Relaxed structures: amorphous SiO2/HfO2 with an oxide layer of 75% La and 25% Sc

Each slab has the added oxide between SiO2 below and HfO2 above. Learned potentials melted, quenched and relaxed it. DFT then relaxed only its middle, for up to 12 steps.

A slab (Hf24La6O108Sc2Si24), relaxed in r2SCAN:
164
Lattice="10.5 0 0 0 10.5 0 0 0 29" pbc="T T F"
O 4.016 4.548 5.185
O 1.372 5.433 5.304
O 9.2 5.596 5.257
O 5.059 8.904 5.266
O 6.581 5.103 5.391
O 3.246 7.139 5.364
O 7.426 7.683 5.43
O 5.934 2.507 5.549
O 7.062 10.428 5.503
O 2.529 9.743 5.643
O 8.515 2.015 5.652
O 0.161 3.307 5.825
Si 2.9 5.617 5.772
Si 7.759 6.128 5.839
Si 5.436 4.038 5.856
Si 3.629 8.592 5.936
Si 6.535 8.962 5.932
O 0.315 0.647 5.955
Si 0.003 4.905 5.978
Si 7.073 1.446 6.082
Si 9.963 1.967 6.355
Si 1.467 10.311 6.728
O 2.956 5.472 7.398
O 0.84 8.974 7.446
O 5.168 4.098 7.472
O 7.894 6.068 7.45
O 10.377 5.223 7.577
O 3.792 8.636 7.572
O 6.391 8.9 7.571
O 7.075 1.338 7.701
O 2.117 0.875 7.802
O 5.305 6.587 7.931
O 9.82 1.981 7.975
Si 4.356 5.309 8.196
O 4.625 1.343 8.28
Si 5.158 8.145 8.313
Si 9.157 5.873 8.43
Si 6.078 1.605 8.932
O 9.531 7.394 8.905
Si 0.14 8.641 8.903
Si 3.171 1.113 9.034
O 9.766 10.053 9.152
Si 9.802 1.121 9.311
O 6.602 3.071 9.406
O 8.677 4.935 9.696
O 2.736 2.483 9.825
O 4.13 5.182 9.755
O 5.383 8.47 9.887
O 3.179 10.377 9.998
O 6.27 0.557 10.131
O 1.044 8.3 10.134
Si 7.487 3.974 10.4
O 9.756 1.864 10.642
Si 6.043 9.662 10.94
O 6.502 5.156 10.964
Si 4.885 4.933 11.183
Si 2.939 2.987 11.373
La 2.936 8.638 11.406
O 7.515 9.329 11.518
O 7.913 3.044 11.611
O 4.566 3.369 11.566
La 8.399 7.222 11.735
O 2.23 4.353 11.8
O 4.968 9.634 12.105
O 4.359 6.006 12.222
O 2.489 1.814 12.366
Si 9.189 2.29 12.398
O 10.24 3.532 12.625
O 9.905 0.87 12.914
O 9.469 8.425 13.22
Hf 2.745 5.494 13.415
O 6.789 7.206 13.4
O 2.393 9.891 13.41
O 8.598 5.362 13.538
O 2.755 7.43 13.584
Sc 8.419 10.097 13.602
Si 2.722 0.946 13.71
O 0.694 5.764 13.698
Si 10.049 4.619 13.811
O 8.336 2.274 13.931
O 4.215 1.116 14.268
Si 7.374 6.109 14.435
La 4.855 8.988 14.467
O 6.705 10.274 14.531
La 0.788 8.164 14.63
O 1.707 1.411 14.941
O 6.269 5.024 14.893
Sc 10.136 1.76 15.049
La 6.187 2.153 14.982
O 10.265 3.846 15.21
O 3.279 4.813 15.185
O 9.208 0.044 15.6
O 8.191 6.851 15.611
O 4.84 7.393 16.348
O 1.395 9.408 16.431
Hf 4.9 5.338 16.462
O 1.242 6.842 16.613
O 4 10.053 16.58
O 5.325 3.339 16.835
Hf 2.256 0.662 16.894
La 1.387 4.494 16.923
O 6.727 1.159 17.144
O 0.452 1.962 17.14
Hf 8.157 10.285 17.332
Hf 8.244 6.958 17.588
O 9.697 5.409 17.66
O 6.593 5.661 17.681
O 6.936 8.685 17.713
O 9.583 8.503 17.835
O 3.222 2.059 17.901
Hf 4.84 8.899 17.942
O 3.442 5.248 18.022
Hf 1.099 8.2 18.006
Hf 5.133 1.974 18.379
O 1.377 0.01 18.749
O 8.96 0.735 18.846
O 3.136 8.073 18.79
O 5.056 0.036 19.023
Hf 0.185 1.548 19.065
O 1.107 6.548 19.525
O 0.771 3.514 19.584
Hf 6.605 5.078 19.597
Hf 9.91 5.174 19.598
O 8.258 6.446 19.636
Hf 3.225 6.235 19.683
O 5.304 3.442 19.821
O 5.146 6.517 19.945
O 8.352 3.844 19.985
O 3.159 4.898 21.633
O 6.661 4.899 21.632
O 10.159 4.898 21.631
O 6.66 10.149 21.642
O 10.157 10.15 21.647
O 3.157 10.15 21.645
O 3.159 2.369 21.832
O 6.656 2.37 21.833
O 10.157 2.371 21.833
O 3.159 7.624 21.837
O 6.657 7.623 21.836
O 10.158 7.623 21.837
Hf 1.409 3.484 22.114
Hf 4.908 3.483 22.116
Hf 8.407 3.485 22.114
Hf 1.409 8.738 22.129
Hf 4.909 8.736 22.127
Hf 8.408 8.737 22.128
Hf 3.158 0.9 23.227
Hf 6.657 0.898 23.226
Hf 10.156 0.902 23.228
Hf 3.158 6.145 23.219
Hf 6.657 6.146 23.219
Hf 10.157 6.144 23.219
O 1.408 2.046 23.644
O 4.906 2.044 23.647
O 8.406 2.046 23.645
O 1.408 4.85 23.589
O 4.909 4.849 23.589
O 8.411 4.851 23.589
O 1.408 7.29 23.648
O 4.907 7.29 23.649
O 8.406 7.29 23.648
O 1.409 10.104 23.604
O 4.912 10.102 23.601
O 8.406 10.103 23.603

A slab (Hf24La6O108Sc2Si24), relaxed in r2SCAN:
164
Lattice="10.5 0 0 0 10.5 0 0 0 30" pbc="T T F"
O 6.726 3.791 5.499
O 4.233 2.712 5.569
O 1.91 1.123 5.958
O 9.252 4.657 5.995
Si 5.255 3.833 6.184
O 4.84 5.424 6.162
O 0.233 6.815 6.312
O 0.331 9.541 6.334
Si 3.357 1.663 6.485
Si 7.985 3.82 6.527
O 4.16 0.255 6.713
O 8.288 2.269 6.845
O 8.543 8.26 6.787
Si 10.164 8.204 6.947
Si 10.364 5.351 6.95
Si 1.011 0.326 7.06
O 1.026 4.237 7.093
O 6.202 9.382 7.186
O 4.175 7.852 7.319
Si 4.406 6.244 7.528
Si 4.647 9.438 7.566
O 10.489 1.35 7.765
O 2.946 2.609 7.766
O 5.408 3.419 7.78
Si 7.622 9.087 7.84
O 7.623 4.59 7.917
O 3.037 5.492 7.919
Si 8.918 1.454 8.083
Si 2.288 4.052 8.094
O 8.337 10.475 8.177
O 1.908 10.267 8.284
O 9.9 5.67 8.482
O 10.433 8.205 8.561
O 5.475 5.844 8.737
Si 6.268 4.406 8.77
O 4.267 9.809 9.107
O 7.386 8.302 9.225
O 8.599 2.178 9.481
Si 10.288 6.881 9.488
O 1.958 3.849 9.663
Si 2.774 10.311 9.667
O 2.881 1.334 10.187
O 6.256 3.973 10.283
O 1.149 6.674 10.348
La 3.512 7.275 10.334
Si 1.87 2.519 10.596
O 9.097 7.066 10.617
O 0.388 1.935 10.664
Si 7.642 7.796 10.741
O 2.419 9.238 10.772
Si 9.302 2.094 10.945
O 6.398 6.915 11.208
O 8.896 0.799 11.823
O 8.948 3.418 11.761
O 7.701 9.03 11.799
O 2.309 3.011 12.056
O 3.579 6.243 12.147
La 5.83 5.022 12.297
O 6.391 0.781 12.604
Si 7.788 10.409 12.596
La 1.31 6.715 13.02
O 4.662 2.682 13.25
O 10.297 5.161 13.169
Si 9.151 4.052 13.258
Si 3.057 2.949 13.443
O 7.685 4.602 13.673
Si 5.671 1.502 13.87
O 2.711 4.394 14.089
O 8.12 10.212 14.188
O 9.584 2.897 14.345
O 10.299 8.128 14.354
O 2.511 1.873 14.509
O 4.699 0.373 14.562
O 2.177 9.775 14.62
O 5.137 5.209 14.801
O 6.69 2.154 14.93
Si 3.141 0.436 15.1
Si 3.6 5.283 15.17
O 2.917 6.749 15.173
Sc 8.619 1.324 15.254
O 7.987 6.749 15.412
Si 9.551 7.157 15.441
O 0.263 6.093 15.791
Sc 0.584 9.563 15.814
La 7.072 4.617 16.047
O 10.471 0.973 16.068
La 0.725 3.195 16.217
La 6.917 9.101 16.519
O 3.1 4.631 16.587
O 3.178 0.629 16.687
O 9.424 8.281 16.681
O 9.194 4.192 16.889
O 8.039 0.416 17.003
Hf 1.867 6.69 16.975
O 1.635 8.547 17.185
O 5.63 5.382 18.136
O 5.266 9.952 18.19
O 5.158 2.595 18.436
O 2.588 2.723 18.362
Hf 3.913 1.008 18.496
O 10.458 2.57 18.514
O 0.321 6.179 18.463
O 7.914 2.682 18.568
O 2.947 6.187 18.606
Hf 9.097 0.953 18.73
Hf 3.852 4.344 18.68
Hf 9.4 7.79 18.686
O 10.232 9.719 18.67
O 7.598 8.734 18.777
Hf 9.106 4.324 18.938
O 8.152 6.186 18.851
O 2.386 0.663 19.808
Hf 6.38 5.922 19.93
Hf 1.313 2.597 20.028
Hf 6.488 2.552 20.017
Hf 6.196 9.616 19.961
O 7.59 0.698 20.051
Hf 1.531 6.192 20.142
Hf 1.177 9.588 20.115
O 2.46 4.339 20.268
O 2.318 8.025 20.276
O 7.597 4.291 20.371
O 5.507 7.756 20.446
O 5.046 0.866 20.451
O 10.387 0.951 20.534
O 5.071 4.345 20.456
O 10.437 4.312 20.483
O 10.263 7.816 20.515
O 1.03 2.594 22.159
O 6.28 2.597 22.158
O 1.028 6.085 22.16
O 6.279 6.087 22.16
O 1.026 9.585 22.156
O 6.276 9.59 22.155
O 8.999 9.589 22.347
O 3.753 2.587 22.359
O 9.001 2.588 22.353
O 3.75 6.085 22.359
O 9 6.087 22.356
O 3.748 9.583 22.353
Hf 4.862 0.835 22.64
Hf 10.114 0.838 22.639
Hf 4.867 4.337 22.646
Hf 10.117 4.338 22.643
Hf 4.862 7.835 22.642
Hf 10.113 7.837 22.639
Hf 2.278 2.584 23.746
Hf 7.528 2.586 23.743
Hf 2.277 6.082 23.748
Hf 7.528 6.087 23.745
Hf 2.275 9.581 23.743
Hf 7.527 9.587 23.739
O 0.98 0.839 24.112
O 6.231 0.841 24.112
O 0.983 4.337 24.121
O 6.234 4.34 24.122
O 0.98 7.834 24.115
O 6.232 7.842 24.113
O 3.42 0.829 24.166
O 8.672 0.835 24.164
O 3.426 4.333 24.172
O 8.676 4.336 24.166
O 3.421 7.834 24.17
O 8.673 7.84 24.165

A slab (Hf24La6O108Sc2Si24), relaxed in r2SCAN:
164
Lattice="10.5 0 0 0 10.5 0 0 0 30" pbc="T T F"
O 2.177 1.953 5.294
O 4.917 3.121 5.557
O 10.025 1.533 5.713
O 7.594 2.522 5.809
O 1.139 9.95 5.814
O 7.888 10.375 5.941
Si 1.027 1.058 6.073
Si 3.613 2.255 6.067
O 4.228 0.771 6.241
O 7.317 7.693 6.339
Si 8.544 1.323 6.357
Si 6.32 3.353 6.394
O 6.665 4.953 6.401
O 0.892 7.412 6.553
O 9.104 5.886 6.674
O 3.289 8.769 6.692
O 0.946 4.78 6.895
Si 1.653 8.799 6.862
Si 7.343 9.203 6.942
Si 7.544 6.204 6.981
Si 0.102 6.146 7.203
Si 4.272 9.977 7.211
O 5.803 9.532 7.333
O 3.107 3.1 7.368
O 1.308 1.248 7.678
O 6.145 2.661 7.872
Si 2.081 4.221 7.903
O 8.712 1.345 8.002
O 8.376 9.32 8.222
O 3.034 5.487 8.258
O 1.35 9.315 8.403
O 3.615 0.023 8.596
O 7.179 6.339 8.56
Si 2.012 0.276 8.79
O 10.498 6.438 8.783
Si 8.544 0.18 9.126
Si 5.934 3.062 9.435
O 1.471 3.773 9.379
O 5.144 4.459 9.501
O 4.683 6.937 9.519
Si 3.95 5.527 9.555
Si 6.295 6.992 9.756
O 7.139 0.512 9.871
O 6.402 8.595 9.852
O 4.853 2.003 10.029
O 1.811 0.686 10.341
Si 0.139 6.922 10.303
O 9.56 10.292 10.334
O 7.239 3.161 10.433
O 9.246 7.673 10.698
O 1.399 7.792 10.716
Si 6.562 9.835 10.812
Si 1.502 4.446 10.884
O 2.979 5.305 10.864
O 0.289 5.507 11.12
O 6.645 6.282 11.149
Si 9.208 9.104 11.437
Si 4.859 1.551 11.556
O 5.348 -0.001 11.658
O 7.665 9.425 11.943
Si 2.026 0.702 11.955
Si 7.33 3.079 12.091
O 3.402 1.593 12.226
O 1.553 3.625 12.225
O 4.904 7.882 12.313
O 5.738 2.595 12.422
La 2.644 7.391 12.55
Si 5.913 6.615 12.573
O 8.235 1.859 12.745
O 2.296 9.79 12.748
O 10.085 9.017 12.76
O 0.827 1.256 12.86
O 7.748 4.364 12.909
O 4.984 5.406 13.139
La 3.437 3.744 13.717
O 6.905 7.075 13.75
Hf 0.506 10.145 14.039
La 5.851 9.307 14.064
O 2.03 5.803 14.235
Si 8.184 1.519 14.374
O 6.696 0.997 14.684
La 0.143 4.277 14.662
O 9.278 0.363 14.75
La 6.687 4.855 14.957
O 8.459 2.851 15.301
O 5.007 3.149 15.328
O 0.934 8.672 15.282
O 1.945 2.98 15.389
O 3.93 7.691 15.596
O 4.639 10.348 15.804
Sc 2.037 7.093 15.932
O 6.873 8.803 16.062
O 0.165 6.048 16.22
O 7.838 6.217 16.349
La 9.024 8.203 16.327
Hf 5.454 1.538 16.365
Sc 5.114 8.613 16.913
O 10.388 3.506 16.958
Hf 1.808 2.519 17.356
O 6.84 3.986 17.406
O 0.576 0.896 17.478
O 7.184 1.285 17.474
O 3.724 1.654 17.578
Hf 8.543 2.892 17.578
O 1.756 7.049 18.007
Hf 0.302 5.366 18.166
Hf 7.368 5.754 18.241
O 5.704 7.101 18.224
O 1.869 4.201 18.391
O 9.043 7.119 18.392
O 5.463 9.869 18.634
O 8.962 4.541 18.749
O 8.914 9.814 18.78
Hf 0.083 0.454 19.329
Hf 7.18 0.362 19.36
Hf 3.875 0.646 19.365
O 8.971 1.865 19.392
O 1.963 1.577 19.562
O 5.547 1.733 19.7
O 3.468 9.094 19.807
Hf 2.039 7.608 19.899
Hf 5.38 7.903 20.008
O 0.448 9.016 20.034
Hf 9.019 8.095 20.086
O 0.345 6.263 20.163
O 7.189 6.359 20.231
O 3.772 6.484 20.257
O 7.159 8.973 20.353
O 0.257 3.642 21.106
O 3.749 3.654 21.102
O 7.246 3.656 21.106
O 0.131 1.115 21.326
O 7.384 1.082 21.325
O 3.729 1.129 21.353
Hf 1.999 2.676 21.509
Hf 8.998 2.689 21.537
Hf 5.499 2.707 21.557
O 1.987 7.117 21.939
O 5.489 7.117 21.933
O 9.002 7.113 21.937
Hf 0.259 5.58 22.137
Hf 3.759 5.583 22.135
Hf 7.264 5.581 22.135
O 2.008 4.594 22.634
O 5.509 4.597 22.632
O 9.008 4.59 22.642
O 1.992 9.688 22.615
O 5.498 9.689 22.603
O 8.992 9.684 22.618
Hf 0.238 0.286 23.162
Hf 3.74 0.289 23.152
Hf 7.241 0.288 23.164
O 1.998 1.624 23.317
O 5.497 1.624 23.319
O 8.999 1.62 23.335
Hf 1.995 8.02 23.744
Hf 5.496 8.025 23.739
Hf 8.998 8.016 23.745
O 0.249 6.765 23.882
O 3.749 6.769 23.876
O 7.249 6.771 23.873
O 0.244 9.206 24.464
O 3.751 9.211 24.455
O 7.238 9.209 24.464

A slab (Hf24La6O108Sc2Si24), relaxed in r2SCAN:
164
Lattice="10.5 0 0 0 10.5 0 0 0 29" pbc="T T F"
O 4.544 0.043 5.237
O 7.251 0.693 5.153
O 0.292 7.362 5.184
O 1.915 9.595 5.308
O 9.718 9.804 5.269
O 3.735 7.748 5.378
O 5.562 2.706 5.626
O 0.119 4.393 5.601
Si 5.759 1.071 5.79
Si 0.486 8.895 5.753
Si 3.477 9.357 5.759
Si 8.717 0.44 5.885
O 9.642 1.796 5.883
O 4.323 5.068 5.883
Si 0.344 5.976 6.08
Si 3.5 6.407 6.34
Si 5.507 4.121 6.498
Si 10.071 3.192 6.595
O 6.832 5.11 6.63
O 1.92 6.02 6.558
O 9.479 6.137 7.01
O 5.866 0.78 7.386
O 8.721 3.647 7.36
O 0.529 8.757 7.387
O 3.595 9.379 7.387
O 8.28 10.356 7.356
Si 8.234 5.179 7.497
O 0.654 3.058 7.812
O 4.152 6.838 7.767
O 6.113 8.684 7.773
O 5.189 3.599 8.006
Si 6.819 10.139 8.039
Si 4.563 8.34 8.191
O 0.574 0.648 8.383
Si 0.458 9.596 8.759
O 7.938 5.615 9.029
Si 0.676 2.108 9.114
Si 5.305 3.232 9.552
O 1.754 9.068 9.555
O 6.85 10.392 9.635
O 4.288 8.56 9.748
O 9.767 9.175 9.792
O 4.487 1.915 9.969
O 6.994 7.903 9.952
O 1.985 2.166 10.063
O 9.981 2.648 10.067
O 6.805 3.013 10.165
Si 7.746 6.564 10.294
O 4.703 4.534 10.368
Si 2.961 8.958 10.62
Si 6.761 9.278 10.815
Si 3.226 1.541 10.902
O 9.108 6.966 11.147
O 3.104 10.479 11.19
Si 9.534 8.61 11.302
O 6.824 5.834 11.432
Si 10.078 2.704 11.703
Si 5.412 5.018 11.719
Si 7.037 2.687 11.759
O 2.652 7.918 11.771
O 8.145 9.329 11.768
O 5.636 9.204 11.91
O 10.445 1.232 12.168
O 8.544 3.213 12.206
O 6.766 1.247 12.272
O 3.411 2.177 12.411
O 0.46 3.888 12.36
O 0.066 8.762 12.514
O 6.057 3.775 12.554
O 4.4 5.822 12.66
La 8.325 5.57 13.496
Sc 1.762 7.766 13.503
Sc 0.344 0.133 13.757
La 6.58 10.076 13.77
Si 3.421 1.469 13.945
La 1.943 4.029 14.04
O 4.215 0.121 14.241
Si 4.724 6.365 14.198
O 1.828 1.492 14.299
O 6.295 6.787 14.32
O 3.683 7.548 14.543
O 1.062 6.124 14.556
O 9.235 0.745 14.711
O 1.542 9.258 14.721
O 3.987 2.657 14.9
O 7.354 4.1 15.07
O 4.42 5.092 15.139
O 6.717 1.587 15.347
O 8.93 6.816 15.259
Hf 8.665 2.488 15.387
O 10.174 3.967 15.469
Hf 5.579 3.499 15.897
La 3.329 9.3 16.113
O 6.311 9.301 16.118
Hf 10.368 5.819 16.25
La 6.924 6.956 16.728
Hf 6.718 0.454 17.094
O 8.365 2.195 17.249
O 5.775 4.907 17.419
O 5.487 2.123 17.481
O 8.841 5.877 17.708
O 1.31 6.048 17.664
O 1.886 9.015 17.87
O 8.371 10.41 18.15
O 1.618 1.562 18.407
O 5.026 7.306 18.408
O 5.13 10.334 18.387
Hf 8.621 1.997 19.208
O 9.931 3.482 19.348
O 4.151 3.568 19.321
Hf 5.108 5.371 19.272
Hf 1.621 7.28 19.26
Hf 5.084 1.826 19.427
La 1.753 3.629 19.424
Hf 1.641 10.373 19.399
O 7.314 3.486 19.465
Hf 8.662 5.071 19.544
O 0.15 8.678 19.66
Hf 5.059 8.834 19.712
O 7.066 8.554 19.778
Hf 8.816 9.392 19.779
O 3.193 6.006 19.977
O 3.062 8.697 19.986
O 10.131 0.718 20.074
O 3.409 0.954 20.126
O 6.902 1.022 20.076
O 6.864 5.989 20.067
O 10.453 6.091 20.086
O 1.61 4.807 21.695
O 5.109 4.805 21.693
O 8.607 4.807 21.696
O 1.611 10.057 21.692
O 5.108 10.054 21.694
O 8.607 10.057 21.691
O 1.61 2.084 21.888
O 5.109 2.081 21.888
O 8.608 2.083 21.887
O 1.608 7.332 21.886
O 5.109 7.329 21.888
O 8.608 7.332 21.887
Hf 3.358 0.966 22.179
Hf 6.858 0.966 22.178
Hf 10.358 0.969 22.175
Hf 3.357 6.216 22.176
Hf 6.857 6.216 22.179
Hf 10.357 6.217 22.179
Hf 1.61 3.552 23.279
Hf 5.109 3.551 23.277
Hf 8.609 3.552 23.278
Hf 1.609 8.802 23.275
Hf 5.109 8.8 23.277
Hf 8.609 8.802 23.275
O 3.359 4.843 23.65
O 6.859 10.093 23.65
O 10.358 10.095 23.644
O 3.359 2.402 23.705
O 6.859 2.402 23.704
O 10.358 2.404 23.703
O 6.856 4.843 23.651
O 10.358 4.845 23.651
O 3.357 7.652 23.701
O 6.859 7.652 23.704
O 10.358 7.655 23.703
O 3.358 10.093 23.651

A slab (Hf24La6O108Sc2Si24), relaxed in r2SCAN:
164
Lattice="10.5 0 0 0 10.5 0 0 0 29" pbc="T T F"
O 6.674 5.241 5.151
O 9.338 4.465 5.291
O 5.724 2.921 5.395
O 8.583 6.984 5.38
O 5.652 0.36 5.524
O 3.814 4.537 5.606
O 0.122 8.522 5.622
O 7.84 9.416 5.619
O 0.932 2.723 5.667
Si 5.435 4.437 5.849
Si 8.158 5.497 5.78
O 5.369 8.294 5.771
O 1.144 0.239 5.865
O 3.397 1.702 5.958
O 3.029 6.829 5.987
Si 9.041 8.372 6.037
Si 5.002 1.686 6.141
Si 0.051 3.935 6.245
Si 6.322 9.556 6.185
Si 1.845 1.586 6.368
O 1.177 5.092 6.467
O 2.973 9.179 6.512
Si 1.333 9.261 6.469
Si 2.759 5.348 6.569
Si 4.019 7.942 6.603
O 5.596 4.886 7.412
O 8.157 5.403 7.408
O 9.838 3.473 7.64
O 5.412 1.902 7.686
O 8.956 8.503 7.658
O 6.14 9.698 7.803
O 1.737 1.59 7.987
O 4.577 7.365 8.039
O 0.969 8.95 8.026
O 3.217 5.222 8.151
Si 8.679 4.283 8.458
Si 4.744 5.787 8.465
O 9.903 0.354 8.72
Si 9.995 9.21 8.671
O 7.448 3.324 8.916
Si 6.155 2.357 9.06
Si 0.884 0.975 9.205
Si 6.15 9.958 9.426
O 6.685 0.97 9.718
O 9.086 5.025 9.789
O 4.589 9.994 9.935
O 5.016 3.061 10.008
O 5.05 5.643 10.014
O 1.866 10.361 9.961
O 10.053 8.617 10.152
O 7.092 8.925 10.271
O 0.804 2.112 10.381
O 2.699 4.424 10.651
Si 4.352 4.344 10.757
Si 3.272 10.245 10.826
Si 8.965 5.281 11.369
O 8.474 6.814 11.536
O 3.221 1.278 11.556
Si 1.666 1.838 11.739
Si 7.516 8.163 11.69
O 0.012 4.971 11.763
Si 1.617 4.796 11.855
O 3.039 9.045 11.868
La 0.712 8.484 12.052
O 7.988 4.293 12.226
O 4.704 4.55 12.295
O 2.028 6.237 12.436
O 6.178 7.814 12.464
O 0.932 0.714 12.626
O 1.75 3.257 12.621
O 8.522 9.116 12.63
La 4.19 6.996 13.177
Si 7.886 3.817 13.799
La 4.092 3.068 13.97
O 9.2 2.865 14.121
Sc 0.01 1.409 14.249
O 6.502 3.134 14.304
O 10.073 7.797 14.251
Si 8.911 8.997 14.251
O 9.709 10.293 14.728
O 8.27 5.015 14.813
O 3.48 5.133 14.769
O 2.553 8.2 14.811
O 7.674 8.764 15.223
O 4.61 1.306 15.295
O 5.304 7.101 15.413
O 0.489 5.184 15.522
Hf 0.993 7.055 15.642
O 0.993 2.261 15.744
La 4.274 9.679 15.914
Hf 9.708 3.778 16.099
La 7.662 6.749 16.247
Hf 4.194 5.847 16.42
Sc 6.248 2.283 16.465
O 8.22 2.111 16.634
O 5.108 4.146 17.011
O 2.528 6.774 17.136
O 10.226 7.444 17.122
O 5.858 0.363 17.437
O 8.458 4.737 17.364
Hf 1.744 1.848 17.584
O 3.114 0.302 17.794
O 0.196 0.447 17.892
O 0.124 3.409 17.963
O 4.909 7.2 18.106
La 8.207 0.365 18.31
O 2.757 3.563 18.32
O 7.979 7.354 18.544
O 6.447 2.646 18.625
Hf 4.799 3.792 19.125
Hf 8.033 3.905 19.099
Hf 2.881 7.181 19.084
Hf 10.028 7.252 19.104
Hf 4.826 0.136 19.209
O 1.333 8.468 19.183
O 1.238 5.929 19.366
O 6.45 5.169 19.48
Hf 6.281 7.348 19.532
O 6.441 9.375 19.512
Hf 1.078 3.931 19.572
Hf 0.811 10.336 19.624
O 1.43 1.821 19.687
O 8.867 2.129 19.828
O 3.788 8.981 19.839
O 9.487 9.207 19.798
O 4.208 1.959 19.861
O 9.274 5.399 19.884
O 3.806 5.512 19.869
O 5.197 3.761 21.447
O 5.203 0.258 21.452
O 10.454 0.266 21.456
O 10.448 3.775 21.453
O 5.204 7.256 21.455
O 10.456 7.28 21.464
O 2.673 0.264 21.649
O 2.667 3.764 21.64
O 7.92 3.77 21.647
O 7.923 0.265 21.652
O 2.674 7.267 21.652
O 7.926 7.269 21.659
Hf 3.784 2.015 21.929
Hf 9.033 2.019 21.933
Hf 3.788 5.513 21.93
Hf 9.038 5.519 21.943
Hf 3.789 9.015 21.935
Hf 9.042 9.019 21.947
Hf 1.2 0.268 23.041
Hf 6.449 0.262 23.04
Hf 1.2 3.768 23.037
Hf 6.446 3.763 23.035
Hf 1.206 7.269 23.047
Hf 6.451 7.262 23.043
O 5.148 2.014 23.406
O 10.399 2.026 23.407
O 5.152 5.507 23.409
O 10.407 5.523 23.417
O 5.154 9.011 23.413
O 10.405 9.027 23.427
O 2.343 2.018 23.459
O 7.59 2.015 23.458
O 2.35 5.513 23.458
O 7.595 5.512 23.468
O 2.349 9.019 23.464
O 7.595 9.016 23.47

A slab (Hf24La6O108Sc2Si24), relaxed in r2SCAN:
164
Lattice="10.5 0 0 0 10.5 0 0 0 29" pbc="T T F"
O 9.456 5.36 5.128
O 6.75 5.894 5.149
O 4.896 7.964 5.124
O 4.37 0.25 5.424
O 0.571 7.324 5.424
O 1.628 4.806 5.51
O 2.514 9.02 5.525
O 4.18 5.397 5.582
Si 5.356 6.507 5.743
Si 4.083 9.208 5.848
O 6.089 2.103 5.891
O 3.513 2.834 5.869
Si 0.357 5.767 5.863
O 0.042 10.028 5.878
Si 8.049 5.33 5.955
Si 1.043 8.726 6.085
Si 4.574 1.642 6.242
Si 3.06 4.377 6.183
O 7.927 3.803 6.463
O 8.487 1.21 6.66
Si 7.349 2.369 6.871
Si 9.803 0.37 7.082
O 8.207 6.273 7.275
O 5.62 6.753 7.325
O 4.476 9.098 7.429
O 0.142 5.611 7.484
O 1.114 8.47 7.677
O 4.504 1.344 7.847
O 0.369 1.413 7.787
O 2.906 4.525 7.806
O 9.441 9.755 8.211
Si 4.758 7.742 8.263
O 6.78 2.412 8.408
Si 9.351 6.058 8.389
O 3.315 7.041 8.429
Si 0.017 8.71 8.835
Si 5.636 1.459 9.039
Si 2.763 5.613 9.07
O 9.601 7.433 9.229
O 8.751 4.903 9.313
O 6.069 10.43 9.349
Si 0.636 1.697 9.374
O 0.224 3.231 9.641
O 2.149 1.136 9.66
O 5.474 7.967 9.675
O 1.339 5.951 9.836
O 1.072 9.222 9.989
O 3.675 5.055 10.314
Si 9.432 3.904 10.395
O 5.551 2.071 10.541
Si 5.421 9.444 10.459
Si 2.247 10.242 10.541
O 10.286 0.936 10.579
O 3.792 9.74 10.598
O 8.322 2.838 10.894
Si 6.74 2.845 11.436
Si 0.684 6.023 11.388
O 6.296 4.35 11.488
O 9.966 4.921 11.52
La 6.209 6.514 11.733
O 6.324 9.167 11.724
O 0.19 7.429 11.896
Si 3.456 4.977 11.967
O 1.8 0.171 12.063
Si 0.38 1.032 12.131
O 1.848 5.285 12.283
La 8.816 8.82 12.391
O 0.547 2.528 12.637
O 3.534 3.516 12.679
O 4.264 6.148 12.675
O 6.81 2.097 12.874
O 7.923 6.914 13.063
O 9.883 0.326 13.164
Sc 1.722 3.655 13.816
La 4.738 1.891 14.057
La 8.816 2.536 14.361
O 9.079 8.749 14.673
O 5.146 10.262 14.671
O 10.418 4.167 14.8
O 7.063 4.615 14.844
O 2.56 2.236 15.113
O 2.498 5.188 15.095
La 8.607 6.575 15.234
O 0.885 7.257 15.235
La 0.449 9.662 15.345
O 3.406 7.939 15.423
Si 2.353 6.735 15.568
O 9.971 1.239 15.918
Hf 4.948 8.992 16.049
O 6.382 7.703 16.302
O 7.473 2.426 16.388
Sc 0.849 4.713 16.441
O 4.912 2.52 16.467
Hf 6.326 4.116 16.526
O 10.022 5.853 17.143
Hf 2.847 2.102 17.174
O 2.339 6.333 17.25
O 1.149 3.078 17.481
O 7.611 5.331 17.576
O 0.151 9.107 17.639
O 5.066 10.442 17.565
O 1.667 0.591 17.744
O 5.027 5.343 17.696
Hf 6.534 1.435 17.881
Hf 10.143 1.535 17.852
O 8.221 0.356 17.964
Hf 6.446 6.948 18.225
O 8.361 7.787 18.209
O 4.323 7.927 18.296
Hf 10.31 7.238 18.514
Si 3.042 6.922 18.601
O 9.193 3.02 18.671
O 3.635 2.845 18.849
O 6.449 3.227 18.846
O 1.866 7.853 19.19
Hf 4.756 4.294 19.442
Hf 8.298 4.537 19.394
Hf 1.189 9.795 19.407
Hf 8.339 9.461 19.459
Hf 4.851 9.695 19.51
O 6.478 8.472 19.622
O 3.324 5.821 19.748
O 6.355 0.549 19.838
O 10.108 0.566 19.77
O 3.058 0.028 19.904
O 6.494 5.676 19.925
O 9.795 5.772 19.872
O 10.011 8.546 20.068
O 1.246 4.529 21.558
O 4.753 4.53 21.56
O 8.247 4.526 21.562
O 1.246 9.779 21.558
O 4.756 9.779 21.559
O 8.247 9.777 21.562
O 1.246 1.802 21.751
O 4.749 1.804 21.753
O 8.246 1.802 21.759
O 1.248 7.053 21.75
O 4.751 7.054 21.754
O 8.249 7.052 21.756
Hf 2.998 0.69 22.042
Hf 6.497 0.686 22.047
Hf 9.996 0.687 22.045
Hf 2.999 5.939 22.042
Hf 6.499 5.937 22.046
Hf 9.997 5.938 22.044
Hf 1.248 3.273 23.14
Hf 4.748 3.273 23.142
Hf 8.247 3.273 23.145
Hf 1.25 8.523 23.141
Hf 4.752 8.523 23.143
Hf 8.25 8.522 23.145
O 2.997 4.566 23.512
O 6.497 4.563 23.519
O 9.996 4.565 23.516
O 2.999 9.816 23.511
O 6.498 9.813 23.521
O 9.998 9.815 23.517
O 2.996 2.126 23.566
O 6.495 2.123 23.573
O 9.998 2.125 23.57
O 2.999 7.376 23.567
O 6.5 7.372 23.572
O 10.001 7.375 23.568
